Relaxed structures: Fm-3m Au(111) on Pm-3n Nb3Te(111)

7 cells of Au(111) on 1 of Nb3Te(111), with [2-31] along [10-1]; the film is strained by −3.4% and −3.4% in the plane and +4.6% along its normal. The learned potential PET-MAD placed the film on the substrate, for up to three pairs of terminations. DFT then relaxed up to 6 Å on each side of the interface, with the rest of the substrate held and the rest of the film rigid, and the same atoms of each slab alone.

The interface (Au35Nb24Te8), relaxed in r2SCAN+rVV10:
67
Lattice="7.4296 0 0 -3.7148 6.4342 0 0 0 38.4" pbc="T T F"
Te -0.001 4.287 7.401
Nb 1.694 0.08 8.313
Nb 6.518 1.431 8.315
Nb 2.938 4.935 8.312
Te 3.716 2.148 8.785
Nb 0.879 2.606 9.698
Nb -1.897 4.378 9.696
Nb 1.025 5.892 9.693
Te 0.001 0.001 10.594
Nb 2.788 0.557 11.157
Nb 5.558 2.137 11.158
Nb 2.803 3.744 11.159
Te 0.001 4.291 11.944
Nb 5.556 0.005 12.716
Nb 0.94 1.623 12.716
Nb 4.649 4.81 12.717
Te 3.715 2.145 13.464
Nb -0.931 2.684 14.211
Nb 1.857 4.289 14.211
Nb -0.929 5.9 14.213
Te -0.002 0.003 15.023
Nb 4.673 0.542 15.736
Nb 1.848 2.116 15.736
Nb 4.623 3.776 15.736
Te 0 4.289 16.413
Nb -0.884 1.644 17.313
Nb 2.732 4.848 17.318
Nb -1.855 6.376 17.311
Te 3.715 2.146 17.957
Nb 1.06 2.868 18.672
Nb -1.758 4.084 18.681
Nb 0.696 5.913 18.678
Au 0.008 0 19.545
Au -0.545 2.698 20.922
Au 1.665 4.596 20.916
Au -1.083 5.56 20.935
Au 4.867 0.894 21.036
Au 2.092 1.783 21.03
Au 4.236 3.749 21.047
Au 0.512 1.497 23.42
Au -2.643 5.208 23.445
Au 2.146 6.088 23.439
Au 3.186 0.59 23.481
Au 5.317 2.426 23.481
Au 2.655 3.349 23.481
Au 0.006 4.265 23.458
Au 1.56 0.252 25.946
Au 6.336 1.171 25.946
Au 3.682 2.091 25.946
Au 1.029 3.01 25.946
Au -1.625 3.929 25.946
Au 3.151 4.848 25.946
Au 0.498 5.767 25.946
Au 4.738 0.87 28.439
Au 2.085 1.789 28.439
Au -0.569 2.708 28.439
Au 4.208 3.627 28.439
Au 1.554 4.546 28.439
Au -1.099 5.466 28.439
Au 3.677 6.385 28.439
Au 3.147 0.565 30.994
Au 0.494 1.484 30.994
Au 5.27 2.403 30.994
Au 2.617 3.323 30.994
Au -0.037 4.242 30.994
Au -2.69 5.161 30.994
Au 2.086 6.08 30.994

The strained slab of Fm-3m Au(111) alone (Au35), relaxed in r2SCAN+rVV10:
35
Lattice="7.4296 0 0 -3.7148 6.4342 0 0 0 24" pbc="T T F"
Au 4.813 0.912 6.994
Au 2.16 1.831 6.994
Au -0.494 2.751 6.994
Au 4.283 3.67 6.994
Au 1.629 4.589 6.994
Au -1.024 5.508 6.994
Au -3.678 6.427 6.994
Au 3.203 0.607 9.535
Au 0.55 1.526 9.535
Au 5.326 2.445 9.535
Au 2.673 3.364 9.535
Au 0.019 4.283 9.535
Au -2.634 5.202 9.535
Au 2.142 6.122 9.535
Au 1.594 0.295 12.004
Au 6.37 1.214 12.004
Au 3.717 2.133 12.004
Au 1.064 3.053 12.004
Au -1.59 3.972 12.004
Au 3.186 4.891 12.004
Au 0.533 5.81 12.004
Au 4.773 0.912 14.497
Au 2.119 1.832 14.497
Au -0.534 2.751 14.497
Au 4.242 3.67 14.497
Au 1.589 4.589 14.497
Au -1.065 5.508 14.497
Au 3.712 6.428 14.497
Au 3.182 0.608 17.052
Au 0.529 1.527 17.052
Au 5.305 2.446 17.052
Au 2.651 3.365 17.052
Au -0.002 4.284 17.052
Au -2.655 5.204 17.052
Au 2.121 6.123 17.052

The interface (Au35Nb24Te8), relaxed in r2SCAN+rVV10:
67
Lattice="7.4296 0 0 -3.7148 6.4342 0 0 0 38.4" pbc="T T F"
Nb 2.998 4.949 7.649
Nb 1.65 0.123 7.653
Nb 6.496 1.373 7.658
Te 3.713 2.149 8.079
Nb 0.85 2.609 9.02
Nb -1.884 4.398 9.019
Nb 1.038 5.87 9.015
Te 0.002 0.001 9.943
Nb 2.796 0.55 10.468
Nb 5.56 2.145 10.468
Nb 2.793 3.742 10.471
Te 0 4.292 11.269
Nb 5.551 0.007 12.04
Nb 0.946 1.627 12.04
Nb 4.649 4.804 12.041
Te 3.715 2.145 12.783
Nb -0.923 2.692 13.548
Nb 1.851 4.289 13.547
Nb -0.922 5.89 13.547
Te 0.001 0.003 14.319
Nb 4.652 0.553 15.068
Nb 1.87 2.134 15.066
Nb 4.628 3.755 15.065
Te 0.001 4.289 15.799
Nb -0.881 1.691 16.541
Nb 2.693 4.824 16.54
Nb -1.806 6.358 16.538
Te 3.722 2.144 17.366
Nb 0.985 2.845 18.158
Nb -1.731 4.176 18.159
Nb 0.76 5.84 18.165
Te 0 0.002 18.577
Au 3.707 2.16 20.357
Au -1.022 3.036 20.59
Au 1.59 4.057 20.589
Au -0.596 5.812 20.588
Au 5.729 0.359 20.857
Au 1.139 1.304 20.858
Au 4.254 4.808 20.863
Au 4.206 0.613 23.234
Au -0.541 1.542 23.245
Au 2.128 2.478 23.232
Au 4.779 3.347 23.232
Au -0.011 4.29 23.209
Au 2.636 5.204 23.243
Au -2.125 6.126 23.245
Au 2.64 0.877 25.718
Au 5.293 1.796 25.718
Au 0.517 2.715 25.718
Au 3.17 3.634 25.718
Au -1.606 4.553 25.718
Au 1.047 5.472 25.718
Au 3.701 6.392 25.718
Au 5.83 0.262 28.211
Au 1.054 1.181 28.211
Au 3.708 2.1 28.211
Au -1.069 3.019 28.211
Au 1.585 3.938 28.211
Au 4.238 4.857 28.211
Au -0.538 5.777 28.211
Au 4.239 0.57 30.767
Au -0.537 1.489 30.767
Au 2.116 2.408 30.767
Au 4.77 3.327 30.767
Au -0.006 4.247 30.767
Au 2.647 5.166 30.767
Au -2.129 6.085 30.767
